Relaxed surfaces of Ge3N4 (Imma)

Miller indices refer to the conventional cell with roughly a = 5.8 Å, b = 11.8 Å, c = 8.2 Å. A slab's termination, or an adsorbate's site, needn't be the most stable one. Unless it was free, the lattice is the bulk crystal's, which may come from another functional.

A (001) slab (36 Ge and 48 N atoms), relaxed in r2SCAN with the first 39 atoms held:
84
Lattice="5.8121 0 0 0 11.7455 0 0 0 26.2947" pbc="T T F"
N 2.906 8.809 11.035
N 0 2.936 11.174
N 2.906 5.993 11.17
Ge 1.453 7.329 11.224
Ge 4.359 7.329 11.224
Ge 1.453 10.289 11.224
Ge 4.359 10.289 11.224
N 2.906 11.626 11.17
N 2.906 2.936 11.274
N 0 5.993 11.278
N 0 11.626 11.278
N 0 8.809 11.413
Ge 2.906 1.415 12.272
Ge 2.906 4.458 12.272
Ge 0 2.936 13.059
N 1.353 7.334 13.198
N 4.459 7.334 13.198
N 1.353 10.285 13.198
N 4.459 10.285 13.198
Ge 0 0 13.267
N 1.353 1.461 13.335
N 4.459 1.461 13.335
N 1.353 4.412 13.335
N 4.459 4.412 13.335
Ge 0 5.873 13.267
Ge 0 8.809 13.474
Ge 2.906 7.288 14.261
Ge 2.906 10.33 14.261
N 0 2.936 15.12
N 0 0.12 15.255
Ge 1.453 1.456 15.309
Ge 4.359 1.456 15.309
Ge 1.453 4.416 15.309
Ge 4.359 4.416 15.309
N 0 5.753 15.255
N 2.906 8.809 15.259
N 2.906 0.12 15.363
N 2.906 5.753 15.363
N 0 8.809 15.359
N 1.289 2.937 6.33
N 4.523 2.937 6.331
N 0 0.186 7.049
N 0 5.687 7.049
N 0 8.809 7.007
N 2.906 0.294 7.124
Ge 1.419 1.331 7.147
Ge 4.393 1.331 7.147
Ge 1.419 4.542 7.147
Ge 4.393 4.542 7.147
N 2.906 5.579 7.124
Ge 0 7.342 7.984
Ge 0 10.277 7.984
N 1.568 1.512 9.117
N 4.244 1.512 9.117
N 1.568 4.361 9.117
N 4.244 4.361 9.117
Ge 2.906 5.879 9.084
Ge 2.906 8.809 9.12
Ge 2.906 11.739 9.084
N 1.564 7.332 9.185
N 4.248 7.332 9.185
N 1.564 10.286 9.185
N 4.248 10.286 9.185
Ge 2.906 2.936 9.506
Ge 0 1.428 10.169
Ge 0 4.445 10.169
N 2.906 2.921 15.48
Ge 0 7.303 16.463
Ge 0 10.309 16.462
Ge 2.906 8.8 17.125
N 1.595 4.414 17.346
N 4.217 4.414 17.346
Ge 2.906 6.036 17.257
Ge 2.906 11.552 17.254
N 1.594 1.461 17.355
N 4.218 1.461 17.355
Ge 2.906 2.951 17.4
N 1.599 7.346 17.439
N 4.213 7.346 17.439
N 1.595 10.263 17.443
N 4.217 10.263 17.443
Ge 0 1.674 18.335
Ge 0 4.429 18.454
N 0 2.968 19.526

A (121) slab (36 Ge and 48 N atoms), relaxed in r2SCAN:
84
Lattice="7.7216 0 0 -2.1353 9.7968 0 0 0 25.158" pbc="T T F"
N 1.307 9.118 6.717
Ge 1.325 5.49 6.761
N 3.084 6.174 6.917
Ge 4.385 7.63 6.895
N 1.061 8.781 7.733
N 6.979 1.517 7.812
Ge 5.02 1.898 7.932
N 1.926 3.982 7.893
Ge 3.928 5.114 8.115
N 5.44 6.321 8.121
Ge 0.733 2.574 8.202
N 5.081 3.79 8.812
N 0.559 6.028 8.827
N 1.61 1.136 8.88
N 4.149 8.628 8.89
Ge -0.037 0.182 8.954
Ge 6.605 5.025 9.027
N 4.419 0.941 9.625
Ge 0.496 7.668 9.581
N 0.024 3.553 9.736
Ge 1.652 4.648 9.797
Ge 5.052 7.196 9.796
N 3.369 5.681 9.919
N -1.132 8.376 9.883
Ge 2.79 1.428 10.257
Ge 3.255 9.469 10.541
N 5.991 5.662 10.702
N 7.16 0.65 10.75
N 2.757 3.263 10.761
Ge 4.49 4.238 10.823
N 1.782 8.09 10.781
Ge -0.531 2.471 11.183
N 4.318 7.984 11.548
N 1.222 5.376 11.601
N 5.501 2.908 11.656
Ge 2.768 6.596 11.662
Ge -1.598 9.096 11.682
N 2.142 0.429 11.786
Ge -0.508 5.924 12.116
N 4.903 0.123 12.528
N 3.774 5.116 12.493
Ge 2.187 3.925 12.579
N -0.528 7.727 12.63
Ge 1.12 8.823 12.579
N 0.601 2.734 12.665
Ge 4.883 1.925 13.042
N 2.232 7.421 13.372
Ge 1.607 1.254 13.496
N 6.595 4.942 13.502
Ge 3.837 8.55 13.476
N 3.153 2.474 13.557
N -2.079 9.662 13.61
Ge 4.906 5.379 13.975
Ge -0.115 3.612 14.335
N 1.617 4.587 14.397
N 4.936 7.2 14.408
N 0.457 9.557 14.377
N 6.106 2.188 14.456
Ge -1.015 8.178 14.617
Ge 1.585 6.421 14.901
N 1.006 2.169 15.239
N 3.372 9.27 15.275
Ge 7.045 0.654 15.362
Ge 2.723 3.202 15.361
N 4.35 4.297 15.422
N -0.044 6.909 15.533
Ge 3.878 0.182 15.577
Ge 5.492 2.825 16.131
Ge 4.412 7.668 16.204
N 3.815 1.822 16.331
N -0.707 4.06 16.346
N 2.764 6.714 16.278
N -1.91 9.018 16.268
N 6.656 1.529 17.037
Ge 0.447 2.735 17.043
Ge 3.642 5.275 16.956
Ge -0.645 5.951 17.226
N 2.449 3.868 17.265
N 5.118 6.333 17.346
N 1.179 8.865 17.425
N 1.291 1.676 18.241
Ge -0.01 0.219 18.263
Ge 3.05 2.359 18.397
N 0.932 8.528 18.441

A (130) slab (48 Ge and 64 N atoms), relaxed in r2SCAN with the first 38 atoms held:
112
Lattice="8.1705 0 0 -4.0852 10.5116 0 0 0 27.0004" pbc="T T F"
N 2.231 0.77 11.465
Ge 4.293 0.77 11.465
N 6.178 0.77 11.465
Ge 5.08 4.03 11.826
N 4.154 9.169 11.821
Ge -2.043 9.249 11.88
N -0.069 9.335 11.932
N -2.096 7.298 12.177
Ge 4.085 7.231 12.276
N 2.096 7.164 12.376
N 0.069 5.126 12.62
Ge 2.043 5.212 12.672
N 4.016 5.292 12.732
Ge 3.091 10.431 12.726
Ge -0.208 3.18 13.088
N 1.854 3.18 13.088
N 6.078 3.18 13.088
N 4.016 1.067 13.444
Ge 2.043 1.148 13.504
Ge -0.995 6.44 13.45
N 0.069 1.233 13.556
N -1.989 9.708 13.801
Ge 0 9.641 13.9
N 1.989 9.574 13.999
N 4.016 7.537 14.244
Ge 5.08 2.33 14.35
Ge 2.043 7.622 14.296
N 0.069 7.702 14.356
N -1.993 5.59 14.712
N 2.231 5.59 14.712
Ge 4.293 5.59 14.712
N 0.069 3.478 15.068
Ge 2.043 3.558 15.128
Ge -3.091 8.85 15.074
N 4.016 3.644 15.18
N 1.989 1.606 15.424
Ge 0 1.539 15.524
N 6.182 1.472 15.623
Ge 6.126 1.904 6.84
Ge 2.898 7.456 6.765
N -0.08 1.873 6.921
N 6.271 0.023 7.241
N -2.199 10.309 7.459
Ge 4.076 10.493 7.514
N -0.092 8.389 7.753
N 4.137 8.465 7.839
Ge -1.998 8.481 7.913
Ge 0.745 3.003 7.991
N 2.039 6.349 8.068
N -1.769 6.47 8.301
Ge 0.212 6.648 8.376
Ge 1.013 9.734 8.446
N 4.198 4.339 8.549
N -0.109 4.504 8.589
Ge 6.071 4.523 8.71
N 6.044 2.509 8.885
N 2.118 2.35 9.059
Ge 4.131 2.539 9.134
Ge 2.084 0.379 9.265
N 0.082 0.306 9.423
N 4.032 0.537 9.378
Ge 3.081 5.592 9.393
Ge 3.876 8.832 9.823
N 1.983 8.858 9.779
N -2.216 8.829 9.891
Ge 7.142 1.608 10.181
N -0.019 6.752 10.272
Ge -2.034 6.856 10.271
N 4.132 6.897 10.296
N 6.213 4.889 10.586
N 1.989 4.722 10.727
Ge 0.024 4.821 10.671
N 4.009 2.718 11.023
Ge 2.017 2.76 11.06
N 0.058 2.876 11.085
Ge 1.033 8.055 11.104
N 0.05 9.941 15.855
Ge 2.044 10.003 15.902
N 4.044 10.129 15.909
Ge -1.001 4.74 15.982
Ge -0.214 7.986 16.29
N 1.856 8.054 16.282
N -2.096 8.027 16.364
Ge 3.076 0.727 16.661
N 0.079 6.065 16.745
N 4.049 5.855 16.781
Ge 2.096 5.924 16.885
N 2.102 3.983 17.114
Ge 4.063 3.842 17.165
N 6.03 3.842 17.338
Ge 6.092 1.782 17.487
N -0.113 1.833 17.571
N 4.153 1.931 17.625
Ge 5.086 7.203 17.698
Ge -3.891 10.303 17.814
N 2.274 10.377 17.857
N -2.02 10.47 17.982
Ge 2.158 8.384 18.243
N 0.127 8.355 18.403
N 4.02 8.544 18.428
Ge 0.937 3.199 18.521
Ge 0.083 6.396 18.668
N 1.957 6.561 18.67
N -1.898 6.458 18.908
Ge -1.805 4.661 19.05
Ge -0.816 9.693 19.15
N -0.038 4.586 19.243
N 4.272 3.434 19.513
Ge 3.205 1.822 19.714
N 1.578 2.341 19.91
N 5.297 3.588 20.166
N 3.985 0.296 20.28

A (013) slab (48 Ge and 64 N atoms), relaxed in r2SCAN with the first 48 atoms held:
112
Lattice="5.8121 0 0 2.906 18.0857 0 0 0 24.464" pbc="T T F"
Ge 5.812 8.247 10.232
N 2.906 12.931 10.297
Ge 2.906 3.736 10.42
N 1.553 5.236 10.484
N 4.259 5.236 10.484
Ge 4.359 14.245 10.547
Ge 7.265 14.245 10.547
N 5.812 15.729 10.697
Ge 5.812 2.077 10.843
Ge 2.906 6.644 10.881
Ge 5.812 11.211 10.919
N 2.906 15.644 11.065
Ge 4.359 17.128 11.216
Ge 7.265 17.128 11.216
N 1.553 8.051 11.278
N 4.259 8.051 11.278
Ge 2.906 9.551 11.342
N 2.906 0.357 11.465
Ge 5.812 5.041 11.531
N 5.812 0.333 11.57
N 4.259 10.926 11.945
N 7.365 10.926 11.945
N 5.812 3.333 12.159
Ge 2.906 12.365 12.208
N 2.906 3.311 12.256
N 4.259 13.803 12.471
N 7.365 13.803 12.471
N 2.906 6.311 12.846
Ge 2.906 1.603 12.885
N 5.812 6.287 12.951
Ge 2.906 15.178 13.073
N 4.259 16.678 13.137
N 7.365 16.678 13.137
Ge 1.453 7.601 13.2
Ge 4.359 7.601 13.2
N 2.906 9.085 13.351
Ge 0 0 13.534
Ge 5.812 13.519 13.496
Ge 2.906 4.567 13.572
N 5.812 9 13.718
N 1.353 1.408 13.931
N 4.459 1.408 13.931
Ge 4.359 10.485 13.869
Ge 7.265 10.485 13.869
Ge 5.812 2.907 13.995
N 2.906 11.799 14.118
N 5.812 11.774 14.223
Ge 5.812 16.483 14.184
N 2.892 16.699 6.824
N 4.422 9.097 7.084
N 7.172 9.1 7.079
N 5.731 1.676 7.474
N 2.799 1.692 7.623
N 6.431 4.449 7.713
Ge 5.799 10.206 7.757
N 4.5 11.83 7.813
N 7.133 11.83 7.811
Ge 2.899 15.266 7.797
Ge 4.276 2.734 7.897
Ge 1.335 2.791 7.884
N 3.534 4.386 7.912
Ge 2.889 8.792 8.031
Ge 8.676 17.993 8.064
Ge 5.819 12.992 8.284
Ge 1.387 5.799 8.597
Ge 4.413 5.784 8.618
N 4.488 14.721 8.555
N 7.122 14.717 8.556
N 2.89 6.948 8.811
N 5.8 6.98 8.837
Ge 2.907 11.671 8.762
Ge 5.797 16.187 8.832
N 4.434 17.605 9.229
N 7.127 17.611 9.211
Ge 2.858 0.974 9.453
N 2.902 9.972 9.511
N 5.81 9.942 9.643
N 1.541 2.416 9.833
N 4.247 2.38 9.845
N 5.812 12.982 10.225
N 4.445 4.231 14.585
N 1.339 4.264 14.576
N 5.807 14.787 14.764
Ge 5.76 5.679 14.944
N 2.898 14.771 14.951
N 1.312 7.124 15.207
N 4.429 7.13 15.188
Ge 5.795 8.537 15.582
Ge 2.904 13.053 15.648
N 2.899 17.801 15.637
N 5.811 17.776 15.615
Ge 1.509 0.915 15.793
Ge 4.324 0.907 15.811
N 4.493 10.008 15.871
N 7.117 10.011 15.869
Ge 5.816 11.692 16.139
Ge 2.858 6.753 16.349
Ge 2.886 15.942 16.426
N 0.596 2.284 16.504
Ge 1.35 3.939 16.519
Ge 4.223 3.889 16.525
Ge 2.898 9.472 16.627
N 4.499 12.873 16.6
N 7.124 12.88 16.602
Ge 5.799 14.408 16.602
N 3.499 2.229 16.684
N 5.689 4.98 16.793
N 2.808 4.989 16.949
N 4.496 15.681 17.269
N 7.085 15.693 17.272
N 2.889 8.04 17.598
Ge 5.78 16.955 17.813

A (001) slab (72 Ge and 96 N atoms), relaxed in r2SCAN with the first 78 atoms held:
168
Lattice="11.6241 0 0 5.8121 11.7455 0 0 0 26.2947" pbc="T T F"
N 2.906 2.936 11.035
N 8.718 2.936 11.035
N 2.906 0.12 11.17
N 8.718 0.12 11.17
Ge 1.453 1.456 11.224
Ge 4.359 1.456 11.224
Ge 7.265 1.456 11.224
Ge 10.171 1.456 11.224
Ge 4.359 4.416 11.224
Ge 7.265 4.416 11.224
Ge 10.171 4.416 11.224
Ge 13.077 4.416 11.224
N 2.906 5.753 11.17
N 8.718 5.753 11.17
N 5.812 8.809 11.174
N 11.624 8.809 11.174
N 5.812 0.12 11.278
N 11.624 0.12 11.278
N 5.812 5.753 11.278
N 11.624 5.753 11.278
N 8.718 8.809 11.274
N 14.53 8.809 11.274
N 5.812 2.936 11.413
N 11.624 2.936 11.413
Ge 8.718 7.288 12.272
Ge 14.53 7.288 12.272
Ge 8.718 10.33 12.272
Ge 14.53 10.33 12.272
Ge 5.812 8.809 13.059
Ge 11.624 8.809 13.059
N 1.353 1.461 13.198
N 4.459 1.461 13.198
N 7.165 1.461 13.198
N 10.271 1.461 13.198
N 4.459 4.412 13.198
N 7.165 4.412 13.198
N 10.271 4.412 13.198
N 12.977 4.412 13.198
Ge 0 0 13.267
Ge 5.812 0 13.267
Ge 5.812 5.873 13.267
Ge 11.624 5.873 13.267
N 4.459 7.334 13.335
N 7.165 7.334 13.335
N 10.271 7.334 13.335
N 12.977 7.334 13.335
N 7.165 10.285 13.335
N 10.271 10.285 13.335
N 12.977 10.285 13.335
N 16.083 10.285 13.335
Ge 5.812 2.936 13.474
Ge 11.624 2.936 13.474
Ge 2.906 1.415 14.261
Ge 8.718 1.415 14.261
Ge 2.906 4.458 14.261
Ge 8.718 4.458 14.261
N 5.812 8.809 15.12
N 11.624 8.809 15.12
N 2.906 2.936 15.259
N 8.718 2.936 15.259
N 5.812 5.993 15.255
N 11.624 5.993 15.255
Ge 4.359 7.329 15.309
Ge 7.265 7.329 15.309
Ge 10.171 7.329 15.309
Ge 13.077 7.329 15.309
Ge 7.265 10.289 15.309
Ge 10.171 10.289 15.309
Ge 13.077 10.289 15.309
Ge 15.983 10.289 15.309
N 5.812 11.626 15.255
N 11.624 11.626 15.255
N 5.812 2.936 15.359
N 11.624 2.936 15.359
N 8.718 5.993 15.363
N 14.53 5.993 15.363
N 8.718 11.626 15.363
N 14.53 11.626 15.363
N 5.059 8.809 6.465
N 6.566 8.809 6.465
N 9.813 8.809 6.457
N 13.434 8.809 6.456
N 5.812 2.919 7.006
N 11.624 2.954 7.006
N 11.624 6.087 7.023
N 11.624 11.531 7.023
N 5.812 6.023 7.069
N 8.704 6.148 7.122
N 14.544 6.149 7.122
Ge 10.18 7.215 7.142
Ge 13.068 7.215 7.142
Ge 10.18 10.403 7.142
Ge 13.068 10.403 7.142
N 8.705 11.47 7.122
N 14.544 11.469 7.122
N 5.812 11.595 7.069
Ge 4.409 7.17 7.171
Ge 7.216 7.17 7.172
Ge 7.216 10.448 7.171
Ge 16.033 10.448 7.172
Ge 5.812 1.447 7.974
Ge 11.624 1.498 7.997
Ge 5.812 4.375 7.997
Ge 11.624 4.426 7.974
Ge 2.907 0.008 9.092
Ge 8.717 0.008 9.093
Ge 2.906 2.936 9.12
Ge 8.718 2.936 9.12
Ge 2.905 5.865 9.093
Ge 8.719 5.865 9.093
N 4.242 7.389 9.115
N 7.382 7.389 9.115
N 10.062 7.37 9.128
N 13.186 7.37 9.128
N 7.382 10.229 9.115
N 10.062 10.248 9.128
N 13.186 10.248 9.128
N 15.866 10.23 9.116
N 1.562 1.465 9.191
N 4.247 1.456 9.179
N 7.377 1.456 9.179
N 10.062 1.465 9.191
N 4.25 4.408 9.191
N 7.374 4.408 9.192
N 10.059 4.417 9.179
N 13.189 4.417 9.179
Ge 8.752 8.809 9.496
Ge 14.496 8.809 9.496
Ge 5.812 7.303 10.172
Ge 11.624 7.296 10.174
Ge 5.813 10.316 10.172
Ge 11.624 10.323 10.174
N 8.718 8.827 15.479
N 14.53 8.826 15.479
Ge 5.812 1.436 16.462
Ge 11.624 1.436 16.462
Ge 5.812 4.442 16.464
Ge 11.624 4.442 16.463
Ge 2.906 2.946 17.125
Ge 8.718 2.946 17.125
Ge 2.906 0.194 17.254
Ge 8.718 0.194 17.254
Ge 2.906 5.711 17.257
Ge 8.718 5.711 17.257
N 4.217 7.332 17.345
N 7.407 7.332 17.345
N 10.029 7.332 17.345
N 13.219 7.332 17.345
N 1.595 1.483 17.443
N 4.217 1.483 17.443
N 7.407 1.483 17.443
N 10.029 1.483 17.443
N 4.213 4.4 17.439
N 7.411 4.4 17.439
N 10.025 4.4 17.439
N 13.223 4.4 17.439
Ge 8.718 8.793 17.399
Ge 14.53 8.793 17.399
N 7.406 10.284 17.355
N 10.03 10.284 17.355
N 13.218 10.284 17.355
N 15.843 10.284 17.355
Ge 5.812 10.065 18.331
Ge 11.624 10.065 18.331
Ge 5.812 7.308 18.46
Ge 11.624 7.309 18.458
N 5.812 8.777 19.525
N 11.624 8.777 19.525
